Computed properties of Rb2ZrSb2 (Ibam)

This crystal was built from Rb2TiSb2 (Ibam; itself a constructed crystal) by replacing Ti by Zr.

The geometry is from HSE06 (our DFT code, 420 eV cutoff) under symmetry constraints. Values from r2SCAN (our DFT code) and the machine-learned potential PET-OMat-S follow a separate relaxation.

Computing times, on virtual CPUs of a shared AMD EPYC server
Method | k-points | One run
HSE06 (our DFT code) | 5×5×5 | 1.9 min on 8 CPUs
HSE06 (VASP) | 2×2×2 | not given
r2SCAN (our DFT code) | 5×5×5 | 1.9 min on 1 CPU
mTASK (VASP) | 5×5×5 | not given
r2SCAN50 (VASP) | 3×3×3 | not given
PET-OMat-S | n/a | under 1 s on 1 CPU
One run is the wall time to compute the 10-atom cell from scratch, at fixed geometry with those k-points, plus any analysis of its bands, orbitals and charges, which differs between methods. Semilocal runs correct the energies, forces and stresses of HSE06 (VASP) for a coarse k-mesh, and a single run's time leaves them out.

Spin-orbit coupling is left out of the properties listed below, though the crystal holds Sb.

The crystal is orthorhombic (Ibam). Its primitive cell in fractional coordinates:
a, b, c = 9.265, 9.265, 9.265 Å; α, β, γ = 128.47°, 71.76°, 133.69°
Zr 0.75 0.75 0
Zr 0.25 0.25 0
Rb 0.8496 0.6554 0.505
Rb 0.1504 0.3446 0.495
Rb 0.6504 0.1554 0.8058
Rb 0.3496 0.8446 0.1942
Sb 0.601 0.6885 0.2896
Sb 0.399 0.3115 0.7104
Sb 0.899 0.1885 0.0875
Sb 0.101 0.8115 0.9125

Property | Method and value
Band gap (eV) | HSE06 gives 0.83, r2SCAN gives 0.62
Formation energy (eV/atom) | HSE06 gives −0.596, r2SCAN gives −0.671, PET-OMat-S gives −0.487
Volume per atom (Å³) | HSE06 gives 44.06, r2SCAN gives 44.00, PET-OMat-S gives 44.80
Bulk modulus (GPa) | PET-OMat-S gives 15
Harmonic-mean hole mass (m_e) | r2SCAN gives 0.39
Shear modulus (GPa) | PET-OMat-S gives 6

In HSE06 the gap is direct; the valence edge is mainly Sb p; the conduction edge is mainly Zr d. r2SCAN50 typically makes a semiconductor's gap 2.2 eV too wide. The hybrid r2SCAN50 in the program VASP disagrees on the band gap, giving 2.74 eV. mTASK in the program VASP disagrees on the band gap, giving 1.19 eV.

At 0 K, PBEsol in our DFT code finds no imaginary vibration at the zone centre.